Relaxed crystal structures

Na2SnCl6 (P-31m), relaxed in r2SCAN+rVV10:
{"group": "P-31m", "cell": {"a": 6.757, "c": 5.979}, "sites": [["Na", "2c", "1/3", "2/3", 0], ["Sn", "1a", 0, 0, 0], ["Cl", "6k", 0.2975, 0, 0.2361]]}

Na2SnCl6 (R-3), relaxed in r2SCAN+rVV10:
{"group": "R-3", "cell": {"a": 6.774, "c": 17.138}, "sites": [["Na", "6c", 0, 0, 0.3192], ["Sn", "3a", 0, 0, 0], ["Cl", "18f", 0.2832, -0.0256, 0.0821]]}

Na2SnCl6 (R3), relaxed in r2SCAN:
{"group": "R3", "cell": {"a": 6.799, "c": 18.079}, "sites": [["Na", "3a", 0, 0, 0.312], ["Na", "3a", 0, 0, 0.7989], ["Sn", "3a", 0, 0, -0.0023], ["Cl", "9b", 0.2735, -0.0401, 0.0758], ["Cl", "9b", -0.2763, 0.0275, -0.0826]]}

Na2SnCl6 (P312), relaxed in r2SCAN:
{"group": "P312", "cell": {"a": 6.72, "c": 6.088}, "sites": [["Na", "1c", "1/3", "2/3", 0], ["Na", "1f", "2/3", "1/3", 0.5], ["Sn", "1a", 0, 0, 0], ["Cl", "6l", 0.2969, -0.0036, 0.2328]]}

Na2SnCl6 (R-3), relaxed in r2SCAN+rVV10:
{"group": "R-3", "cell": {"a": 6.743, "c": 17.32}, "sites": [["Na", "6c", 0, 0, 0.2107], ["Sn", "3a", 0, 0, 0], ["Cl", "18f", 0.2629, -0.0542, 0.0829]]}

Na2SnCl6 (R3), relaxed in r2SCAN+rVV10:
{"group": "R3", "cell": {"a": 6.715, "c": 17.61}, "sites": [["Na", "3a", 0, 0, 0.312], ["Na", "3a", 0, 0, 0.7996], ["Sn", "3a", 0, 0, 0.0019], ["Cl", "9b", 0.2715, -0.0482, 0.0818], ["Cl", "9b", -0.2747, 0.0367, -0.0803]]}
